Relaxed surfaces of GaAsO4 (Cmmm)

Miller indices refer to the conventional cell with roughly a = 6.2 Å, b = 6.4 Å, c = 2.9 Å. A slab's termination, or an adsorbate's site, needn't be the most stable one. Unless it was free, the lattice is the bulk crystal's, which may come from another functional.

A (010) slab (5 As, 5 Ga and 20 O atoms), relaxed in r2SCAN:
30
Lattice="2.8782 0 0 0 6.1057 0 0 0 29.3581" pbc="T T F"
O 0 0 6.914
As 1.439 0 8.027
O 1.439 1.839 8.055
O 1.439 4.267 8.055
Ga 0 3.053 8.319
O 0 0 9.325
O 0 3.053 10.249
Ga 0 0 11.339
O 1.439 1.264 11.421
O 1.439 4.841 11.421
As 1.439 3.053 11.461
O 0 3.053 12.632
O 0 0 13.474
As 1.439 0 14.679
O 1.439 1.803 14.679
Ga 0 3.053 14.679
O 1.439 4.302 14.679
O 0 0 15.884
O 0 3.053 16.726
O 1.439 1.264 17.937
As 1.439 3.053 17.898
O 1.439 4.841 17.937
Ga 0 0 18.019
O 0 3.053 19.109
O 0 0 20.033
Ga 0 3.053 21.039
As 1.439 0 21.331
O 1.439 1.839 21.304
O 1.439 4.267 21.304
O 0 0 22.445
